Relaxed structures: In0.1875Ga0.8125As0.25Sb0.75/In0.5Al0.5As0.5Sb0.5 on GaSb(001)

Each layer is strained to the substrate's lattice, and an alloy is one quasirandom cell.

A superlattice of the two layers (Al12As18Ga19In17Sb30), relaxed in r2SCAN:
96
Lattice="8.6394 0 0 0 8.6394 0 0 0 36.4177" pbc="T T T"
Ga 0.013 4.281 0.659
Ga 4.302 4.37 0.651
In 0.148 0.026 0.802
Ga 4.198 8.627 0.803
Sb 6.477 4.239 2.143
Sb 2.165 4.315 2.21
Sb 6.413 0.094 2.259
As 2.254 0.018 2.38
Ga 2.197 6.538 3.714
Ga 2.133 2.124 3.759
Ga 6.545 2.199 3.812
In 6.46 6.45 3.799
As 0.026 2.24 5.155
Sb 4.325 2.165 5.291
Sb 0.119 6.404 5.315
Sb 4.22 6.488 5.416
Ga 0.043 4.175 6.747
In 0.016 0.146 6.77
Ga 4.297 4.277 6.849
Ga 4.308 0.054 6.879
Sb 6.492 4.266 8.319
Sb 6.421 0.046 8.433
Sb 2.16 4.244 8.353
Sb 2.223 0.06 8.457
Ga 2.179 6.442 9.816
Ga 6.46 6.452 9.83
Ga 2.186 2.188 9.997
Ga 6.451 2.182 9.997
As 0.024 2.231 11.27
Sb 0.01 6.399 11.292
As 4.288 2.159 11.371
Sb 4.307 6.47 11.4
Ga 0.033 4.198 12.745
In 0.094 0.102 12.824
Ga 4.3 4.176 12.792
Ga 4.224 0.136 12.856
Sb 6.501 4.167 14.241
Sb 6.408 0.145 14.348
Sb 2.155 4.282 14.326
As 2.234 0.059 14.375
Ga 2.202 6.587 15.726
Ga 2.113 2.079 15.849
In 6.445 6.443 15.806
Ga 6.569 2.192 15.976
As 0.057 2.198 17.305
Sb 0.117 6.426 17.322
Sb 4.299 2.146 17.378
Sb 4.211 6.507 17.438
Al 0.134 4.204 18.776
In 0.004 0.077 18.918
Al 4.189 4.3 18.891
Al 4.311 0.031 18.979
As 2.139 4.288 20.242
As 2.263 0.008 20.34
Sb 6.501 4.244 20.255
As 6.372 0.062 20.366
Al 6.435 2.062 21.793
In 2.197 2.176 21.822
In 2.223 6.444 21.809
In 6.408 6.539 21.91
Sb 8.541 2.109 23.375
Sb 4.417 2.23 23.483
As 4.284 6.416 23.483
Sb 0.032 6.523 23.515
Al 4.342 4.444 24.947
In 8.579 4.269 25.108
In 4.27 8.547 25.063
In 0.081 0.055 25.237
Sb 2.287 4.241 26.596
As 2.23 0.068 26.733
Sb 6.314 4.367 26.72
Sb 6.439 8.602 26.831
Al 2.319 2.074 28.144
Al 6.304 2.191 28.245
In 2.193 6.53 28.228
Al 6.442 6.45 28.365
Sb 0.022 2.252 29.543
As 4.279 2.132 29.681
As 8.562 6.402 29.654
As 4.393 6.51 29.761
Al 4.246 4.315 30.969
Al 4.333 0.013 31.082
Al 0.075 4.42 31.091
In 8.59 8.582 31.142
As 2.211 4.389 32.35
As 2.276 8.595 32.435
Sb 6.425 4.257 32.514
As 6.33 0.062 32.573
In 2.194 2.193 33.818
Al 6.416 2.053 34.017
In 2.317 6.47 34.009
In 6.305 6.562 34.139
Sb 8.611 2.191 35.484
Sb 4.313 2.138 35.621
Sb 0.033 6.43 35.597
As 4.264 6.529 35.813
